Relaxed point defects in Li6CdGe3Te2S8 (C2)

Each is one defect in a periodic cell, named by the atoms that it adds and removes. Nearby atoms may have rearranged, and its site needn't be the most stable one. Unless it was free, the lattice is the bulk crystal's, which may come from another functional.

One interstitial Li atom (Cd3Ge9Li19S24Te6, charge +1), loosely relaxed in r2SCAN:
61
Lattice="6.1872 -8.6326 0.0012 6.1872 8.6326 0.0012 -0.0632 0 12.6009" pbc="T T T"
Ge 6.189 8.372 0.002
S 4.398 -4.259 0.599
S 10.584 -1.374 0.583
S 4.394 1.476 0.571
Li 2.771 -2.575 1.243
Li 2.775 3.155 1.224
Li 8.986 0.312 1.266
Te 6.805 -7.225 1.934
Te 6.812 -1.462 1.898
Te 6.83 4.279 1.913
Li 4.654 -5.558 2.593
Li 4.651 0.218 2.575
Li 4.725 5.995 2.569
S 9.263 -4.238 3.293
S 3.026 -1.375 3.322
S 9.217 1.488 3.365
Ge 7.506 -3.068 3.802
Ge 1.263 -0.205 3.886
Ge 7.461 2.686 3.888
S 5.691 -4.285 4.407
S 5.629 1.5 4.357
S 5.645 7.233 4.408
Li 3.583 -2.996 4.971
Li 3.681 2.805 5.019
Li 9.87 -0.103 5.063
S 1.928 1.165 5.534
S 8.023 -1.727 5.565
S 8.07 4.037 5.566
Cd 6.157 -6.086 6.305
Li 6.156 -2.98 6.301
Cd 6.152 -0.015 6.303
Cd 6.155 5.564 6.304
S 4.284 -1.73 7.039
S 4.237 4.038 7.039
S 10.384 1.164 7.071
Li 2.44 -0.104 7.541
Li 8.729 -2.988 7.63
Li 8.628 2.803 7.584
S 6.62 -4.282 8.197
S 6.678 1.502 8.247
S 6.666 7.234 8.198
Ge 11.048 -0.204 8.721
Ge 4.846 2.687 8.716
Ge 4.806 -3.066 8.804
S 3.091 1.489 9.238
S 3.05 -4.238 9.308
S 9.283 -1.372 9.282
Li 7.657 -5.555 10.008
Li 7.654 0.217 10.027
Li 7.588 5.993 10.034
Te 5.508 -7.221 10.671
Te 5.492 -1.467 10.696
Te 5.48 4.279 10.688
Li 3.326 0.311 11.334
Li 9.54 -2.574 11.359
Li 9.537 3.155 11.376
S 7.914 -4.258 12.003
S 1.729 -1.374 12.019
S 7.917 1.477 12.03
Ge 6.122 -3.157 12.596
Ge 6.124 2.593 12.601

One interstitial Cd atom (Cd4Ge9Li18S24Te6, charge +2), loosely relaxed in r2SCAN:
61
Lattice="6.1872 -8.6326 0.0012 6.1872 8.6326 0.0012 -0.0632 0 12.6009" pbc="T T T"
Ge 6.113 -3.123 0.006
S 4.364 -4.297 0.562
S 10.453 -1.455 0.563
S 4.363 1.417 0.584
Li 4.016 4.793 0.622
Li 2.717 -2.621 1.275
Li 8.872 0.293 1.284
Cd 2.334 2.761 1.382
Te 6.751 -1.473 1.918
Te 6.727 4.267 1.952
Te 6.399 -7.438 2.054
Li 4.44 -5.413 2.648
Li 4.645 0.187 2.652
Li 4.706 6.185 2.757
S 9.241 -4.207 3.221
S 2.988 -1.394 3.334
S 9.126 1.507 3.335
Ge 7.405 -3.067 3.87
Ge 1.258 -0.268 4.028
Ge 7.371 2.648 3.961
S 5.673 -4.335 4.382
S 5.59 1.435 4.445
S 5.633 7.23 4.589
Li 3.695 -3.001 5.041
Li 3.697 2.807 5.026
Li 9.835 -0.049 5.065
S 8.092 -1.745 5.511
S 1.922 1.202 5.548
S 8.049 4.05 5.551
Cd 6.175 -5.957 6.341
Cd 6.151 -0.253 6.332
Cd 6.15 5.492 6.43
S 4.212 -1.74 7.045
S 10.403 1.232 7.034
S 4.163 4.039 7.065
Li 8.557 -3.013 7.534
Li 2.423 -0.124 7.548
Li 8.578 2.786 7.568
S 6.634 -4.308 8.24
S 6.598 1.482 8.196
S 6.632 7.243 8.24
Ge 11 -0.183 8.642
Ge 4.806 -3.124 8.692
Ge 4.76 2.624 8.678
S 9.182 -1.307 9.112
S 3.033 -4.262 9.273
S 3.026 1.448 9.28
Li 7.573 -5.613 10.015
Li 7.608 0.277 9.973
Li 7.599 5.972 10.022
Te 5.519 -1.508 10.647
Te 5.408 -7.27 10.693
Te 5.426 4.259 10.672
Li 9.343 -2.386 11.151
Li 3.343 0.192 11.296
Li 9.461 3.162 11.332
S 7.921 -4.246 12.025
S 7.851 1.459 12.033
S 1.681 -1.423 12.053
Ge 6.038 8.274 12.536
Ge 6.103 2.616 12.596

One interstitial Cd atom (Cd4Ge9Li18S24Te6, charge +1, atomic moments summing to 0.6 μB), loosely relaxed in r2SCAN:
61
Lattice="6.1872 -8.6326 0.0012 6.1872 8.6326 0.0012 -0.0632 0 12.6009" pbc="T T T"
Ge 6.11 -3.148 0.023
S 10.435 -1.496 0.524
S 4.353 -4.304 0.584
S 4.361 1.442 0.598
Li 3.942 4.797 0.652
Li 8.902 0.266 1.226
Li 2.729 -2.57 1.315
Cd 2.283 2.729 1.422
Te 6.749 -1.468 1.907
Te 6.73 4.304 1.945
Te 6.448 -7.502 2.196
Li 4.57 -5.46 2.648
Li 4.64 0.184 2.65
Li 4.722 6.24 2.725
S 9.245 -4.199 3.231
S 9.133 1.522 3.269
S 3.015 -1.371 3.419
Ge 7.405 -3.058 3.864
Ge 7.387 2.657 3.93
Ge 1.296 -0.216 4.155
S 5.672 -4.306 4.415
S 5.6 1.446 4.429
S 5.664 7.195 4.615
Li 9.85 -0.076 4.948
Li 3.693 2.8 5.044
Li 3.685 -2.996 5.066
S 8.094 -1.718 5.491
S 8.054 4.034 5.549
S 1.992 1.199 5.741
Cd 6.184 -5.976 6.343
Cd 6.144 -0.234 6.32
Cd 6.14 5.463 6.429
S 10.357 1.224 6.876
S 4.208 -1.713 7.062
S 4.147 4.025 7.085
Li 8.551 -2.997 7.507
Li 8.587 2.765 7.549
Li 2.413 -0.152 7.682
S 6.632 -4.287 8.22
S 6.591 1.482 8.203
S 6.586 7.223 8.218
Ge 10.956 -0.149 8.537
Ge 4.803 -3.115 8.688
Ge 4.755 2.624 8.71
S 9.15 -1.294 9.059
S 3.022 -4.252 9.245
S 3.031 1.457 9.36
Li 7.521 -5.62 10.004
Li 7.603 0.274 9.973
Li 7.587 5.984 10.005
Te 5.357 -7.269 10.518
Te 5.523 -1.518 10.663
Te 5.422 4.287 10.673
Li 9.349 -2.383 11.12
Li 9.514 3.155 11.3
Li 3.327 0.154 11.354
S 7.898 -4.287 12.03
S 1.698 -1.485 12.03
S 7.862 1.484 12.014
Ge 6.053 8.314 12.501
Ge 6.107 2.631 12.598

One interstitial Ge atom (Cd3Ge10Li18S24Te6, charge +4), loosely relaxed in r2SCAN:
61
Lattice="6.1872 -8.6326 0.0012 6.1872 8.6326 0.0012 -0.0632 0 12.6009" pbc="T T T"
Ge 6.191 -2.689 0.003
S 4.574 -4.259 0.519
S 4.37 1.448 0.555
S 10.586 -1.503 0.661
Li 8.995 0.252 1.245
Li 3.148 3.358 1.247
Li 2.434 -2.535 1.373
Te 6.998 -7.331 1.837
Te 6.771 4.195 1.932
Te 6.796 -1.314 2.065
Li 4.582 0.37 2.649
Li 4.648 -5.535 2.731
Li 4.741 5.937 2.687
S 2.958 -1.298 3.346
S 9.258 1.466 3.283
S 9.234 -4.239 3.355
Ge 7.497 -3.067 3.944
Ge 7.496 2.619 3.888
S 5.675 -4.252 4.383
Ge 1.313 -0.395 4.386
S 5.69 1.456 4.429
S 5.613 7.213 4.536
Li 3.728 -2.983 5.041
Li 9.799 -0.076 4.98
Li 3.778 2.809 5.036
S 8.154 4.024 5.502
S 8.106 -1.695 5.58
S 1.914 1.248 5.647
Cd 6.156 -5.846 6.305
Cd 6.155 -0.22 6.306
Cd 6.153 5.298 6.303
S 4.203 -1.697 7.027
S 10.395 1.247 6.954
S 4.154 4.019 7.101
Li 8.58 -2.989 7.559
Li 2.509 -0.074 7.624
Li 8.534 2.812 7.566
S 6.694 7.214 8.067
S 6.634 -4.255 8.227
Ge 10.993 -0.394 8.216
S 6.622 1.459 8.178
Ge 4.813 -3.067 8.663
Ge 4.814 2.619 8.718
S 3.077 -4.24 9.25
S 9.347 -1.301 9.25
S 3.053 1.467 9.324
Li 7.672 -5.53 9.878
Li 7.57 5.937 9.915
Li 7.732 0.37 9.954
Te 5.519 -1.317 10.544
Te 5.541 4.197 10.671
Te 5.323 -7.334 10.759
Li 9.879 -2.53 11.228
Li 3.32 0.25 11.357
Li 9.166 3.365 11.36
S 1.732 -1.505 11.94
S 7.949 1.452 12.046
S 7.745 -4.259 12.089
Ge 6.126 -5.752 12.599
Ge 6.127 2.519 12.601
Ge 6.127 8.17 12.6

One interstitial Ge atom (Cd3Ge10Li18S24Te6, charge +2), loosely relaxed in r2SCAN:
61
Lattice="6.1872 -8.6326 0.0012 6.1872 8.6326 0.0012 -0.0632 0 12.6009" pbc="T T T"
Ge 6.184 -3.231 0.056
Ge 6.06 8.277 0.07
S 4.4 1.471 0.488
S 4.378 -4.314 0.571
S 10.504 -1.509 0.636
Li 2.737 -2.614 1.273
Li 8.951 0.267 1.306
Li 3.133 3.428 1.451
Te 6.826 -1.533 1.917
Te 6.722 -7.275 1.978
Te 6.76 4.268 1.97
Li 4.596 -5.496 2.622
Li 4.661 0.174 2.578
Li 4.663 6.009 2.716
S 3.041 -1.413 3.338
S 9.213 1.493 3.357
S 9.241 -4.192 3.526
Ge 7.449 2.647 3.936
Ge 7.421 -3.059 3.98
Ge 1.31 -0.255 3.971
S 5.609 -4.267 4.389
S 5.618 1.462 4.371
S 5.661 7.241 4.466
Li 3.658 -2.969 5.09
Li 9.86 -0.087 5.065
Li 3.709 2.757 5.111
S 8.027 -1.629 5.572
S 1.912 1.176 5.565
S 8.056 4.027 5.581
Cd 6.099 -6.015 6.199
Cd 6.076 -0.175 6.291
Cd 6.138 5.52 6.339
S 4.158 -1.646 7.094
S 10.387 1.18 7.079
S 4.188 4.033 7.123
Li 8.606 -2.918 7.53
Li 2.388 -0.028 7.635
Li 8.569 2.768 7.593
S 6.625 -4.266 8.011
S 6.677 7.234 8.208
S 6.591 1.435 8.255
Ge 4.839 -3.107 8.628
Ge 11.051 -0.227 8.667
Ge 4.869 2.718 8.774
S 3.085 -4.238 9.263
S 9.301 -1.383 9.27
S 3.064 1.571 9.469
Li 7.551 -5.333 9.814
Li 7.77 0.299 9.994
Li 7.685 6.032 10.003
Te 5.775 -1.644 10.617
Te 5.393 -7.26 10.742
Te 5.571 4.337 10.695
Li 3.743 -0.086 11.169
Li 9.583 -2.605 11.298
Li 9.477 3.23 11.329
S 1.714 -1.32 12.047
S 7.964 1.479 12.045
Ge 2.023 1.725 11.996
S 8.007 -4.378 12.068
Ge 6.203 2.646 12.585

One interstitial Ge atom (Cd3Ge10Li18S24Te6, charge +3, atomic moments summing to 0.7 μB), loosely relaxed in r2SCAN:
61
Lattice="6.1872 -8.6326 0.0012 6.1872 8.6326 0.0012 -0.0632 0 12.6009" pbc="T T T"
Ge 6.19 -5.698 0.001
Ge 6.192 -2.65 0.003
Ge 6.19 2.555 0.001
Ge 6.189 8.203 0
S 4.54 -4.164 0.527
S 10.571 -1.482 0.618
S 4.375 1.463 0.559
Li 9 0.269 1.251
Li 3.056 3.316 1.265
Li 2.513 -2.538 1.384
Te 6.91 -7.351 1.935
Te 6.78 4.21 1.947
Te 6.809 -1.315 2.067
Li 4.574 0.326 2.638
Li 4.641 -5.518 2.713
Li 4.719 5.958 2.656
S 9.253 1.477 3.303
S 9.231 -4.233 3.352
S 3.041 -1.38 3.394
Ge 7.483 -3.073 3.947
Ge 7.484 2.624 3.906
Ge 1.316 -0.344 4.198
S 5.675 -4.272 4.402
S 5.673 1.453 4.417
S 5.638 7.195 4.493
Li 9.843 -0.097 4.995
Li 3.743 2.79 5.033
Li 3.72 -3.014 5.076
S 8.127 4.015 5.529
S 8.1 -1.692 5.572
S 1.923 1.205 5.621
Cd 6.155 -5.929 6.303
Cd 6.154 -0.214 6.305
Cd 6.154 5.379 6.304
S 4.208 -1.694 7.033
S 10.386 1.205 6.98
S 4.182 4.012 7.076
Li 8.59 -3.017 7.526
Li 2.467 -0.093 7.611
Li 8.568 2.791 7.571
S 6.673 7.197 8.109
S 6.636 -4.273 8.204
S 6.639 1.455 8.189
Ge 10.994 -0.342 8.405
Ge 4.827 -3.074 8.656
Ge 4.826 2.624 8.701
S 9.267 -1.38 9.205
S 3.081 -4.234 9.253
S 3.058 1.477 9.306
Li 7.676 -5.514 9.892
Li 7.593 5.958 9.944
Li 7.741 0.328 9.966
Te 5.508 -1.318 10.537
Te 5.404 -7.352 10.664
Te 5.532 4.212 10.657
Li 9.797 -2.536 11.216
Li 9.256 3.323 11.344
Li 3.317 0.266 11.352
S 1.744 -1.483 11.983
S 7.942 1.465 12.044
S 7.781 -4.164 12.08

One interstitial Ge atom (Cd3Ge10Li18S24Te6, charge +1, atomic moments summing to 0.6 μB), loosely relaxed in r2SCAN:
61
Lattice="6.1872 -8.6326 0.0012 6.1872 8.6326 0.0012 -0.0632 0 12.6009" pbc="T T T"
Ge 6.136 -3.267 0.108
Ge 6.101 8.285 0.06
S 4.454 1.423 0.489
S 4.239 -4.312 0.602
S 10.506 -1.464 0.63
Li 2.689 -2.629 1.319
Li 8.927 0.264 1.337
Li 3.237 3.463 1.43
Te 6.765 -7.257 1.966
Te 6.788 -1.423 2.012
Te 6.722 4.248 1.979
Li 4.595 -5.509 2.595
Li 4.656 0.216 2.636
Li 4.649 6.045 2.7
S 3.024 -1.378 3.34
S 9.205 1.506 3.388
S 9.231 -4.154 3.511
Ge 7.435 2.662 3.949
Ge 7.412 -3.004 3.969
Ge 1.286 -0.221 3.963
S 5.619 -4.264 4.368
S 5.596 1.507 4.425
S 5.648 7.251 4.467
Li 3.661 -2.981 5.034
Li 9.835 -0.095 5.083
Li 3.672 2.808 5.11
S 8.035 -1.645 5.631
S 1.895 1.198 5.571
S 8.053 4.06 5.576
Cd 6.082 -5.99 6.199
Cd 6.075 -0.184 6.296
Cd 6.131 5.54 6.345
S 4.144 -1.668 7.024
S 10.387 1.174 7.083
S 4.19 4.047 7.132
Li 8.603 -2.925 7.577
Li 2.404 -0.053 7.601
Li 8.594 2.787 7.573
S 6.613 -4.256 8.008
S 6.636 1.459 8.219
S 6.675 7.24 8.216
Ge 4.83 -3.073 8.62
Ge 11.048 -0.215 8.694
Ge 4.887 2.697 8.755
S 3.087 -4.241 9.24
S 9.312 -1.39 9.306
S 3.109 1.513 9.42
Li 7.61 -5.346 9.755
Li 7.703 0.249 9.987
Li 7.674 5.992 9.99
Te 5.713 -1.613 10.579
Te 5.443 -7.246 10.726
Te 5.601 4.283 10.682
Li 3.632 -0.181 11.241
Li 9.627 -2.651 11.32
Li 9.493 3.217 11.318
Ge 2.148 1.819 11.944
S 8.121 -4.508 12.01
S 7.988 1.452 12.032
S 1.665 -1.455 12.059
Ge 6.234 2.618 12.584

S in place of one Li atom (Cd3Ge9Li17S25Te6, charge +1), loosely relaxed in r2SCAN:
60
Lattice="6.1872 -8.6326 0.0012 6.1872 8.6326 0.0012 -0.0632 0 12.6009" pbc="T T T"
Ge 6.186 -3.2 0.089
Ge 6.209 8.336 0.066
S 4.148 1.87 0.414
S 4.454 -4.398 0.608
S 10.557 -1.362 0.606
S 3.136 3.643 0.83
Li 2.81 -2.66 1.297
Li 8.933 0.305 1.271
Te 6.898 -7.291 1.963
Te 6.796 -1.523 1.96
Te 6.792 4.311 1.959
Li 4.46 0.287 2.547
Li 4.625 6.001 2.602
Li 4.761 -5.623 2.666
S 9.206 1.484 3.333
S 3.029 -1.435 3.374
S 9.266 -4.121 3.643
Ge 1.25 -0.266 3.929
Ge 7.443 2.645 3.899
Ge 7.435 -3.049 4.061
S 5.61 1.445 4.321
S 5.609 7.207 4.416
S 5.633 -4.279 4.463
Li 3.652 -3.011 5.086
Li 9.851 -0.09 5.064
Li 3.66 2.702 5.078
S 8.024 4.027 5.55
S 7.994 -1.595 5.647
S 1.894 1.117 5.57
Cd 6.193 -5.972 6.308
Cd 6.03 -0.158 6.31
Cd 6.084 5.524 6.284
S 10.433 1.203 7.049
S 4.167 4.018 7.047
S 4.19 -1.743 7.107
Li 8.61 -2.944 7.569
Li 2.408 -0.127 7.573
Li 8.625 2.788 7.556
S 6.686 -4.299 8.219
S 6.655 1.481 8.181
S 6.642 7.202 8.179
Ge 4.854 -3.144 8.709
Ge 11.054 -0.189 8.672
Ge 4.854 2.67 8.673
S 9.27 -1.325 9.237
S 3.102 -4.299 9.31
S 3.146 1.437 9.28
Li 7.626 -5.699 9.908
Li 7.638 0.256 9.97
Li 7.71 6.013 9.967
Te 5.539 4.37 10.552
Te 5.524 -7.287 10.705
Te 5.592 -1.579 10.719
Li 9.695 -2.419 11.269
Li 3.285 0.157 11.277
Li 9.55 3.065 11.349
S 8.083 -4.187 11.81
S 7.777 1.462 12.041
S 1.723 -1.474 12.057
Ge 6.162 2.838 12.516

S in place of one Li atom (Cd3Ge9Li17S25Te6, charge +3), loosely relaxed in r2SCAN:
60
Lattice="6.1872 -8.6326 0.0012 6.1872 8.6326 0.0012 -0.0632 0 12.6009" pbc="T T T"
Ge 5.925 -3.024 0.192
S 4.514 1.212 0.427
S 4.214 -4.242 0.632
S 10.773 -1.127 0.702
Li 8.96 0.421 1.229
Li 2.55 -2.587 1.285
S 8.49 -5.378 1.511
Te 6.459 -7.249 1.937
Te 6.707 4.176 1.916
Te 6.719 -1.345 1.991
Li 4.817 6.019 2.538
Li 4.57 0.318 2.617
Li 4.325 -5.347 2.709
S 8.997 -4.221 3.166
S 2.991 -1.342 3.281
S 9.165 1.448 3.35
Ge 7.417 2.639 3.926
Ge 7.176 -2.95 3.95
Ge 1.268 -0.244 3.989
S 5.567 -4.329 4.445
S 5.656 1.392 4.439
S 5.629 7.232 4.419
Li 9.866 -0.093 5.034
Li 3.632 -2.919 5.06
Li 3.769 2.704 5.076
S 8.144 -1.802 5.541
S 1.897 1.223 5.506
S 8.092 4.051 5.514
Cd 6.206 5.535 6.341
Cd 6.165 -5.989 6.395
Cd 6.234 -0.211 6.373
S 10.402 1.158 7.014
S 4.25 4.061 7.003
S 4.334 -1.741 7.074
Li 2.517 -0.13 7.486
Li 8.653 2.812 7.534
Li 8.675 -3.009 7.618
S 6.745 -4.343 8.238
S 6.72 1.5 8.197
S 6.736 7.245 8.159
Ge 11.098 -0.22 8.613
Ge 4.883 2.667 8.641
Ge 4.912 -3.163 8.692
S 3.148 1.453 9.166
S 3.13 -4.271 9.262
S 9.367 -1.377 9.284
Li 7.817 0.325 9.947
Li 7.796 -5.621 10.003
Li 7.627 5.928 9.959
Te 5.551 -7.16 10.546
Te 5.771 -1.605 10.646
Te 5.45 4.25 10.676
Li 3.549 0.161 11.116
Li 9.545 3.174 11.31
Li 9.734 -2.377 11.418
S 1.845 -1.367 11.942
S 7.977 1.5 11.978
Ge 0.088 -0.2 12.329
S 7.829 -4.286 12.447
Ge 6.122 2.518 12.531

S in place of one Li atom (Cd3Ge9Li17S25Te6, charge -1), loosely relaxed in r2SCAN:
60
Lattice="6.1872 -8.6326 0.0012 6.1872 8.6326 0.0012 -0.0632 0 12.6009" pbc="T T T"
Ge 6.083 8.286 0.005
S 4.617 1.191 0.386
S 4.347 -4.226 0.549
S 10.449 -1.442 0.547
Li 2.801 -2.503 1.242
Li 8.895 0.257 1.276
Te 6.942 -7.225 1.742
Te 6.669 -1.415 1.924
Te 6.913 4.218 1.872
Li 4.725 5.832 2.431
Li 4.801 -5.573 2.472
S 3.335 3.261 2.497
Li 4.376 0.688 2.672
S 3.064 -1.275 3.322
S 9.328 1.512 3.317
Ge 1.237 -0.158 3.813
S 9.333 -3.899 3.889
Ge 7.555 2.672 3.893
Ge 7.305 -2.921 3.967
S 5.648 7.208 4.286
S 5.6 -4.288 4.372
S 5.808 1.421 4.447
Li 3.736 2.624 4.943
Li 3.671 -2.924 4.98
Li 9.875 -0.134 4.989
S 1.835 1.188 5.516
S 8.122 4.079 5.542
S 8.014 -1.611 5.639
Cd 6.125 5.552 6.205
Cd 6.104 -5.954 6.279
Cd 6.126 -0.137 6.433
S 4.195 -1.688 7.028
S 10.373 1.143 7.015
S 4.251 3.991 7.015
Li 8.629 -3.033 7.518
Li 2.386 -0.081 7.519
Li 8.611 2.779 7.544
S 6.626 7.2 8.126
S 6.628 -4.291 8.159
S 6.667 1.496 8.285
Ge 4.838 -3.061 8.683
Ge 11.009 -0.234 8.665
Ge 4.837 2.693 8.732
S 3.075 -4.25 9.216
S 9.257 -1.428 9.226
S 3.036 1.534 9.212
Li 7.586 5.944 9.942
Li 7.584 -5.503 10.011
Li 7.634 0.158 10.044
Te 5.492 -7.286 10.636
Te 5.415 -1.434 10.651
Te 5.496 4.27 10.705
Li 9.477 -2.671 11.322
Li 3.189 0.269 11.268
Li 9.605 3.195 11.286
S 7.849 -4.28 12.024
S 1.619 -1.48 11.972
S 8.06 1.5 11.961
Ge 6.203 2.509 12.548
Ge 6.098 -3.149 12.558

S in place of one Li atom (Cd3Ge9Li17S25Te6, charge -3), loosely relaxed in r2SCAN:
60
Lattice="6.1872 -8.6326 0.0012 6.1872 8.6326 0.0012 -0.0632 0 12.6009" pbc="T T T"
Ge 6.185 8.282 0.047
Ge 6.083 -2.982 0.058
S 5.726 1.197 0.068
S 4.303 -4.148 0.605
S 10.626 -1.528 0.624
S 3.787 1.65 0.65
Li 2.598 -2.62 1.397
Li 9.014 0.175 1.412
Te 6.78 -7.208 1.893
Te 6.656 -1.337 2.052
Te 6.739 4.268 2.117
Li 4.452 0.417 2.535
Li 4.622 -5.517 2.566
Li 4.616 5.871 2.669
S 9.034 -4.239 3.276
S 2.965 -1.311 3.414
S 9.193 1.545 3.457
Ge 7.359 -3.038 3.909
Ge 1.161 -0.159 3.891
Ge 7.406 2.733 3.988
S 5.537 -4.254 4.438
S 5.533 7.283 4.43
S 5.607 1.464 4.451
Li 3.586 2.789 4.877
Li 3.577 -2.965 5.085
Li 9.772 -0.062 5.131
S 7.979 -1.675 5.612
S 1.804 1.208 5.551
S 8.035 4.054 5.715
Cd 6.136 -5.856 6.337
Cd 6.052 5.555 6.281
Cd 6.081 -0.141 6.39
S 4.096 4.042 6.852
S 4.174 -1.714 7.076
S 10.41 1.254 7.083
Li 2.362 -0.116 7.524
Li 8.595 -2.975 7.555
Li 8.578 2.794 7.693
S 6.603 7.208 8.174
S 6.62 -4.262 8.29
S 6.558 1.565 8.254
Ge 4.701 2.797 8.649
Ge 11.025 -0.162 8.706
Ge 4.792 -3.046 8.793
S 2.968 1.525 9.133
S 9.185 -1.25 9.169
S 3.049 -4.255 9.372
Li 7.881 -5.31 10.119
Li 7.591 0.326 10.061
Li 7.337 5.799 10.076
Te 4.99 4.397 10.541
Te 5.772 -7.292 10.642
Te 5.382 -1.331 10.663
Li 9.278 -2.335 11.342
Li 9.884 3.082 11.325
Li 3.124 0.388 11.356
S 1.686 -1.513 12.037
S 8.641 1.172 11.951
S 7.799 -4.08 12.154
Ge 7.141 2.957 12.197

S in place of one Li atom (Cd3Ge9Li17S25Te6, charge +2, atomic moments summing to 0.6 μB), relaxed in r2SCAN:
60
Lattice="6.1872 -8.6326 0.0012 6.1872 8.6326 0.0012 -0.0632 0 12.6009" pbc="T T T"
Ge 5.954 -2.944 0.132
S 4.539 1.159 0.451
S 4.319 -4.262 0.605
S 10.599 -1.365 0.553
Li 8.944 0.298 1.241
Li 2.618 -2.643 1.294
S 8.622 -5.08 1.378
Te 6.724 4.168 1.912
Te 6.516 -7.357 1.992
Te 6.62 -1.262 2.006
Li 4.874 6.091 2.514
Li 4.485 -5.435 2.661
Li 4.457 0.361 2.671
S 9.119 -3.994 3.071
S 2.991 -1.4 3.323
S 9.194 1.457 3.339
Ge 7.233 -2.92 3.912
Ge 7.439 2.638 3.914
Ge 1.255 -0.274 3.973
S 5.647 -4.337 4.427
S 5.656 1.42 4.445
S 5.625 7.195 4.467
Li 3.673 -2.987 5.047
Li 3.75 2.75 5.03
Li 9.879 -0.077 5.055
S 1.931 1.191 5.503
S 8.1 4.024 5.535
S 8.126 -1.754 5.552
Cd 6.232 -5.964 6.391
Cd 6.199 -0.212 6.363
Cd 6.208 5.503 6.366
S 4.3 -1.758 7.049
S 10.457 1.194 7.029
S 4.239 4.032 7.019
Li 2.495 -0.132 7.502
Li 8.659 -3.016 7.58
Li 8.65 2.776 7.554
S 6.698 1.463 8.209
S 6.722 7.227 8.185
S 6.736 -4.329 8.279
Ge 11.103 -0.199 8.642
Ge 4.893 -3.142 8.698
Ge 4.869 2.639 8.667
S 9.33 -1.355 9.208
S 3.1 1.465 9.193
S 3.112 -4.268 9.257
Li 7.767 0.279 9.998
Li 7.626 5.929 9.997
Li 7.752 -5.6 10.078
Te 5.551 -7.216 10.641
Te 5.609 -1.477 10.619
Te 5.479 4.208 10.68
Li 9.719 -2.484 11.249
Li 3.376 0.194 11.195
Li 9.579 3.178 11.303
S 1.764 -1.427 12.004
S 8.015 1.513 11.998
S 7.937 -3.992 12.329
Ge 6.152 8.317 12.477
Ge 6.131 2.475 12.559

S in place of one Li atom (Cd3Ge9Li17S25Te6, charge -2, atomic moments summing to 0.6 μB), loosely relaxed in r2SCAN:
60
Lattice="6.1872 -8.6326 0.0012 6.1872 8.6326 0.0012 -0.0632 0 12.6009" pbc="T T T"
Ge 6.153 -3.001 0.034
Ge 6.123 8.315 0.07
S 5.461 1.11 0.175
S 4.349 -4.117 0.612
S 10.481 -1.381 0.622
S 3.537 1.584 0.777
Li 8.905 0.348 1.325
Li 2.697 -2.534 1.383
Te 6.727 -7.205 1.925
Te 6.705 -1.385 2.047
Te 6.831 4.323 2.144
Li 4.608 -5.477 2.58
Li 4.479 0.388 2.567
Li 4.577 5.887 2.58
S 9.072 -4.276 3.264
S 2.976 -1.309 3.439
S 9.194 1.56 3.441
Ge 7.408 -3.075 3.912
Ge 1.163 -0.166 3.903
Ge 7.433 2.74 4.044
S 5.559 -4.249 4.435
S 5.616 1.488 4.433
S 5.547 7.242 4.396
Li 3.579 2.775 4.895
Li 3.602 -2.964 5.093
Li 9.802 -0.081 5.087
S 8.029 -1.692 5.595
S 1.791 1.214 5.557
S 8.065 4.06 5.76
Cd 6.083 -5.896 6.318
Cd 6.11 -0.181 6.305
Cd 6.063 5.553 6.272
S 4.114 4.031 6.877
S 4.19 -1.685 7.061
S 10.363 1.207 7.099
Li 2.393 -0.062 7.536
Li 8.601 -2.967 7.562
Li 8.579 2.777 7.721
S 6.622 7.25 8.134
S 6.637 -4.269 8.235
S 6.584 1.479 8.203
Ge 4.759 2.724 8.601
Ge 4.842 -3.028 8.742
Ge 11.022 -0.188 8.721
S 3.007 1.546 9.212
S 3.089 -4.209 9.326
S 9.248 -1.347 9.285
Li 7.531 5.965 9.955
Li 7.727 -5.385 10.087
Li 7.62 0.284 10.052
Te 5.385 4.326 10.467
Te 5.69 -7.28 10.657
Te 5.409 -1.37 10.652
Li 9.922 3.251 11.292
Li 9.495 -2.607 11.374
Li 3.082 0.34 11.395
S 8.448 1.55 11.894
S 7.826 -4.174 12.126
S 1.592 -1.536 12.065
Ge 6.724 2.895 12.395

S in place of one Cd atom (Cd2Ge9Li18S25Te6, charge +2), loosely relaxed in r2SCAN:
60
Lattice="6.1872 -8.6326 0.0012 6.1872 8.6326 0.0012 -0.0632 0 12.6009" pbc="T T T"
Ge 6.181 -3.168 0.003
Ge 6.182 8.332 0.004
S 10.557 -1.404 0.527
S 4.366 -4.251 0.551
S 4.407 1.458 0.56
Li 8.971 0.31 1.263
Li 2.785 3.154 1.257
Li 2.797 -2.553 1.351
Te 6.729 -7.191 1.918
Te 6.798 4.277 1.918
Te 6.735 -1.47 1.952
Li 4.629 5.913 2.51
Li 4.575 -5.507 2.583
Li 4.626 0.316 2.614
S 9.215 -4.284 3.347
S 9.156 1.502 3.345
S 2.985 -1.238 3.48
Ge 1.067 -0.273 3.793
Ge 7.499 -3.06 3.905
Ge 7.39 2.673 3.901
S 5.642 -4.183 4.31
S 5.583 1.487 4.446
S 5.538 7.14 4.393
Li 9.8 -0.141 4.919
Li 3.668 -2.969 5.07
Li 3.665 2.852 5.103
S 8.079 4.062 5.514
S 8.087 -1.691 5.561
S 1.553 1.137 5.655
S 6.161 -6.344 6.312
Cd 6.153 -0.201 6.302
Cd 6.156 5.497 6.309
S 4.213 -1.687 7.038
S 10.764 1.146 6.963
S 4.228 4.06 7.089
Li 8.64 -2.97 7.526
Li 8.637 2.848 7.499
Li 2.507 -0.135 7.695
S 6.72 1.482 8.163
S 6.776 7.14 8.22
S 6.662 -4.17 8.3
Ge 4.797 -3.054 8.695
Ge 4.915 2.675 8.705
Ge 11.243 -0.275 8.817
S 9.327 -1.245 9.116
S 3.083 -4.279 9.248
S 3.143 1.51 9.263
Li 7.721 -5.506 10.026
Li 7.683 0.31 9.995
Li 7.682 5.919 10.111
Te 5.579 -7.192 10.695
Te 5.57 -1.471 10.651
Te 5.511 4.281 10.686
Li 9.513 -2.554 11.249
Li 3.324 0.317 11.336
Li 9.525 3.159 11.328
S 7.938 -4.239 12.049
S 7.927 1.475 12.033
S 1.757 -1.381 12.085
Ge 6.131 2.594 12.597
